Relaxed structures from a DFT study of adsorbed atomic S on the (100) surface of Cu (Fm-3m); unreconstructed, with the step along [011], on the vicinal (9 -1 1) surface with terraces 11.4 Å wide, one S per 7.6 Å of step

They can include metastable forms, forms that only their symmetry keeps from distorting, and reference structures, such as a clean host or a free molecule. Many lattices were held, and may come from another functional.

A slab (81 Cu and 1 S atoms), relaxed in PBEsol with the first 39 atoms held:
82
Lattice="7.5721 0 0 3.786 11.4974 0 0 0 24.2" pbc="T T F"
Cu 1.262 2.078 5.507
Cu 3.786 2.078 5.507
Cu 6.31 2.078 5.507
Cu 3.786 4.571 5.898
Cu 6.31 4.571 5.898
Cu 8.834 4.571 5.898
Cu 3.786 7.065 6.29
Cu 6.31 7.065 6.29
Cu 8.834 7.065 6.29
Cu 3.786 9.558 6.682
Cu 6.31 9.558 6.682
Cu 8.834 9.558 6.682
Cu 2.524 0.554 7.074
Cu 5.048 0.554 7.074
Cu 7.572 0.554 7.074
Cu 2.524 3.048 7.466
Cu 5.048 3.048 7.466
Cu 7.572 3.048 7.466
Cu 2.524 5.541 7.857
Cu 5.048 5.541 7.857
Cu 7.572 5.541 7.857
Cu 5.048 8.034 8.249
Cu 7.572 8.034 8.249
Cu 10.096 8.034 8.249
Cu 5.048 10.528 8.641
Cu 7.572 10.528 8.641
Cu 10.096 10.528 8.641
Cu 1.262 1.524 9.033
Cu 3.786 1.524 9.033
Cu 6.31 1.524 9.033
Cu 3.786 4.017 9.425
Cu 6.31 4.017 9.425
Cu 8.834 4.017 9.425
Cu 3.786 6.511 9.816
Cu 6.31 6.511 9.816
Cu 8.834 6.511 9.816
Cu 3.786 9.004 10.208
Cu 6.31 9.004 10.208
Cu 8.834 9.004 10.208
Cu 0.001 0 10.604
Cu 2.523 0 10.604
Cu 5.048 0.009 10.62
Cu 2.524 2.48 11.004
Cu 5.048 2.486 11.003
Cu 7.572 2.48 11.004
Cu 2.525 4.98 11.385
Cu 5.048 4.979 11.384
Cu 7.571 4.98 11.385
Cu 2.524 7.481 11.775
Cu 5.048 7.462 11.782
Cu 7.572 7.481 11.775
Cu 5.048 9.975 12.169
Cu 7.575 9.983 12.175
Cu 10.093 9.983 12.175
Cu 1.262 0.955 12.597
Cu 3.77 0.96 12.604
Cu 6.326 0.96 12.604
Cu 1.262 3.456 12.943
Cu 3.775 3.452 12.96
Cu 6.321 3.452 12.96
Cu 3.767 5.93 13.347
Cu 6.329 5.93 13.347
Cu 8.834 5.939 13.343
Cu 3.791 8.441 13.715
Cu 6.305 8.441 13.715
Cu 8.834 8.46 13.713
Cu 3.786 10.947 14.17
Cu 6.311 10.947 14.17
Cu 8.834 10.988 14.196
Cu 5.048 1.96 14.478
Cu 2.558 1.907 14.571
Cu 7.538 1.907 14.571
Cu 5.048 4.435 14.841
Cu 2.559 4.461 14.955
Cu 7.537 4.461 14.955
Cu 2.526 6.939 15.234
Cu 5.048 6.889 15.238
Cu 7.57 6.939 15.234
Cu 5.048 9.349 15.588
Cu 7.574 9.378 15.589
Cu 10.094 9.378 15.589
S 1.262 2.993 16.052

A slab (81 Cu and 1 S atoms), relaxed in PBEsol with the first 39 atoms held:
82
Lattice="7.5721 0 0 3.786 11.4974 0 0 0 24.2" pbc="T T F"
Cu 1.262 2.078 5.507
Cu 3.786 2.078 5.507
Cu 6.31 2.078 5.507
Cu 3.786 4.571 5.898
Cu 6.31 4.571 5.898
Cu 8.834 4.571 5.898
Cu 3.786 7.065 6.29
Cu 6.31 7.065 6.29
Cu 8.834 7.065 6.29
Cu 3.786 9.558 6.682
Cu 6.31 9.558 6.682
Cu 8.834 9.558 6.682
Cu 2.524 0.554 7.074
Cu 5.048 0.554 7.074
Cu 7.572 0.554 7.074
Cu 2.524 3.048 7.466
Cu 5.048 3.048 7.466
Cu 7.572 3.048 7.466
Cu 2.524 5.541 7.857
Cu 5.048 5.541 7.857
Cu 7.572 5.541 7.857
Cu 5.048 8.034 8.249
Cu 7.572 8.034 8.249
Cu 10.096 8.034 8.249
Cu 5.048 10.528 8.641
Cu 7.572 10.528 8.641
Cu 10.096 10.528 8.641
Cu 1.262 1.524 9.033
Cu 3.786 1.524 9.033
Cu 6.31 1.524 9.033
Cu 3.786 4.017 9.425
Cu 6.31 4.017 9.425
Cu 8.834 4.017 9.425
Cu 3.786 6.511 9.816
Cu 6.31 6.511 9.816
Cu 8.834 6.511 9.816
Cu 3.786 9.004 10.208
Cu 6.31 9.004 10.208
Cu 8.834 9.004 10.208
Cu 0 0.001 10.6
Cu 2.523 0 10.606
Cu 5.049 0 10.606
Cu 2.522 2.49 11.004
Cu 5.05 2.49 11.004
Cu 7.572 2.491 11
Cu 2.523 4.98 11.384
Cu 5.049 4.98 11.384
Cu 7.572 4.961 11.394
Cu 2.524 7.481 11.775
Cu 5.048 7.481 11.775
Cu 7.572 7.477 11.772
Cu 5.058 9.985 12.182
Cu 7.572 9.983 12.184
Cu 10.086 9.985 12.182
Cu 1.261 0.962 12.579
Cu 3.786 0.967 12.561
Cu 6.311 0.962 12.579
Cu 1.281 3.434 12.981
Cu 3.786 3.443 12.971
Cu 6.291 3.434 12.981
Cu 6.317 5.946 13.335
Cu 8.827 5.946 13.335
Cu 3.786 5.953 13.331
Cu 3.786 8.447 13.716
Cu 6.314 8.451 13.725
Cu 8.83 8.451 13.725
Cu 3.786 10.953 14.165
Cu 6.25 10.97 14.179
Cu 8.894 10.97 14.179
Cu 7.572 1.949 14.482
Cu 2.505 1.961 14.598
Cu 5.067 1.961 14.598
Cu 2.524 4.448 14.859
Cu 5.048 4.448 14.859
Cu 7.572 4.441 14.864
Cu 2.521 6.902 15.238
Cu 5.051 6.902 15.238
Cu 7.572 6.961 15.251
Cu 5.029 9.328 15.606
Cu 10.115 9.328 15.606
Cu 7.572 9.44 15.621
S 3.786 0.454 15.786

A slab (81 Cu and 1 S atoms), relaxed in PBEsol with the first 39 atoms held:
82
Lattice="7.5721 0 0 3.786 11.4974 0 0 0 24.2" pbc="T T F"
Cu 1.262 2.078 5.507
Cu 3.786 2.078 5.507
Cu 6.31 2.078 5.507
Cu 3.786 4.571 5.898
Cu 6.31 4.571 5.898
Cu 8.834 4.571 5.898
Cu 3.786 7.065 6.29
Cu 6.31 7.065 6.29
Cu 8.834 7.065 6.29
Cu 3.786 9.558 6.682
Cu 6.31 9.558 6.682
Cu 8.834 9.558 6.682
Cu 2.524 0.554 7.074
Cu 5.048 0.554 7.074
Cu 7.572 0.554 7.074
Cu 2.524 3.048 7.466
Cu 5.048 3.048 7.466
Cu 7.572 3.048 7.466
Cu 2.524 5.541 7.857
Cu 5.048 5.541 7.857
Cu 7.572 5.541 7.857
Cu 5.048 8.034 8.249
Cu 7.572 8.034 8.249
Cu 10.096 8.034 8.249
Cu 5.048 10.528 8.641
Cu 7.572 10.528 8.641
Cu 10.096 10.528 8.641
Cu 1.262 1.524 9.033
Cu 3.786 1.524 9.033
Cu 6.31 1.524 9.033
Cu 3.786 4.017 9.425
Cu 6.31 4.017 9.425
Cu 8.834 4.017 9.425
Cu 3.786 6.511 9.816
Cu 6.31 6.511 9.816
Cu 8.834 6.511 9.816
Cu 3.786 9.004 10.208
Cu 6.31 9.004 10.208
Cu 8.834 9.004 10.208
Cu 0 -0.001 10.609
Cu 2.524 0 10.607
Cu 5.048 0 10.607
Cu 2.523 2.482 10.999
Cu 5.049 2.482 10.999
Cu 7.572 2.485 10.997
Cu 2.523 4.977 11.383
Cu 5.049 4.977 11.383
Cu 7.572 4.986 11.397
Cu 2.523 7.473 11.774
Cu 5.049 7.473 11.774
Cu 7.572 7.477 11.779
Cu 5.049 9.979 12.184
Cu 7.572 9.976 12.171
Cu 10.096 9.979 12.184
Cu 3.786 0.938 12.588
Cu 1.26 0.952 12.588
Cu 6.312 0.952 12.588
Cu 3.786 3.443 12.949
Cu 1.257 3.451 12.954
Cu 6.315 3.451 12.954
Cu 3.786 5.949 13.347
Cu 6.289 5.959 13.358
Cu 8.855 5.959 13.358
Cu 3.786 8.442 13.699
Cu 6.296 8.447 13.717
Cu 8.848 8.447 13.717
Cu 3.786 10.97 14.185
Cu 6.292 10.966 14.191
Cu 8.852 10.966 14.191
Cu 2.526 1.943 14.49
Cu 5.046 1.943 14.49
Cu 7.572 1.964 14.496
Cu 2.522 4.406 14.845
Cu 5.05 4.406 14.845
Cu 7.572 4.454 14.862
Cu 7.572 6.929 15.224
Cu 2.499 6.856 15.333
Cu 5.073 6.856 15.333
Cu 5.086 9.385 15.64
Cu 7.572 9.394 15.556
Cu 10.058 9.385 15.64
S 3.786 7.999 16.818

A slab (81 Cu and 1 S atoms), relaxed in PBEsol with the first 39 atoms held:
82
Lattice="7.5721 0 0 3.786 11.4974 0 0 0 24.2" pbc="T T F"
Cu 1.262 2.078 5.507
Cu 3.786 2.078 5.507
Cu 6.31 2.078 5.507
Cu 3.786 4.571 5.898
Cu 6.31 4.571 5.898
Cu 8.834 4.571 5.898
Cu 3.786 7.065 6.29
Cu 6.31 7.065 6.29
Cu 8.834 7.065 6.29
Cu 3.786 9.558 6.682
Cu 6.31 9.558 6.682
Cu 8.834 9.558 6.682
Cu 2.524 0.554 7.074
Cu 5.048 0.554 7.074
Cu 7.572 0.554 7.074
Cu 2.524 3.048 7.466
Cu 5.048 3.048 7.466
Cu 7.572 3.048 7.466
Cu 2.524 5.541 7.857
Cu 5.048 5.541 7.857
Cu 7.572 5.541 7.857
Cu 5.048 8.034 8.249
Cu 7.572 8.034 8.249
Cu 10.096 8.034 8.249
Cu 5.048 10.528 8.641
Cu 7.572 10.528 8.641
Cu 10.096 10.528 8.641
Cu 1.262 1.524 9.033
Cu 3.786 1.524 9.033
Cu 6.31 1.524 9.033
Cu 3.786 4.017 9.425
Cu 6.31 4.017 9.425
Cu 8.834 4.017 9.425
Cu 3.786 6.511 9.816
Cu 6.31 6.511 9.816
Cu 8.834 6.511 9.816
Cu 3.786 9.004 10.208
Cu 6.31 9.004 10.208
Cu 8.834 9.004 10.208
Cu 5.048 0.004 10.604
Cu 3.789 11.496 10.604
Cu 6.307 11.496 10.604
Cu 2.521 2.488 11.002
Cu 5.048 2.494 10.998
Cu 7.575 2.488 11.002
Cu 2.529 4.976 11.389
Cu 5.048 4.976 11.386
Cu 7.567 4.976 11.389
Cu 2.523 7.48 11.777
Cu 5.048 7.479 11.781
Cu 7.573 7.48 11.777
Cu 5.048 9.97 12.182
Cu 7.575 9.983 12.183
Cu 10.093 9.983 12.183
Cu 1.262 0.95 12.591
Cu 3.783 0.965 12.574
Cu 6.313 0.965 12.574
Cu 3.792 3.438 12.98
Cu 6.304 3.438 12.98
Cu 1.262 3.464 12.962
Cu 3.791 5.942 13.336
Cu 6.305 5.942 13.336
Cu 8.834 5.946 13.345
Cu 3.771 8.449 13.733
Cu 6.325 8.449 13.733
Cu 8.834 8.452 13.731
Cu 8.834 10.998 14.148
Cu 3.808 10.971 14.176
Cu 6.289 10.971 14.176
Cu 2.512 1.959 14.496
Cu 7.585 1.959 14.496
Cu 5.048 1.944 14.56
Cu 2.524 4.437 14.874
Cu 5.048 4.44 14.874
Cu 7.572 4.437 14.874
Cu 2.531 6.922 15.235
Cu 5.048 6.915 15.244
Cu 7.565 6.922 15.235
Cu 5.048 9.34 15.597
Cu 7.522 9.384 15.67
Cu 10.146 9.384 15.67
S 8.834 10.999 16.389
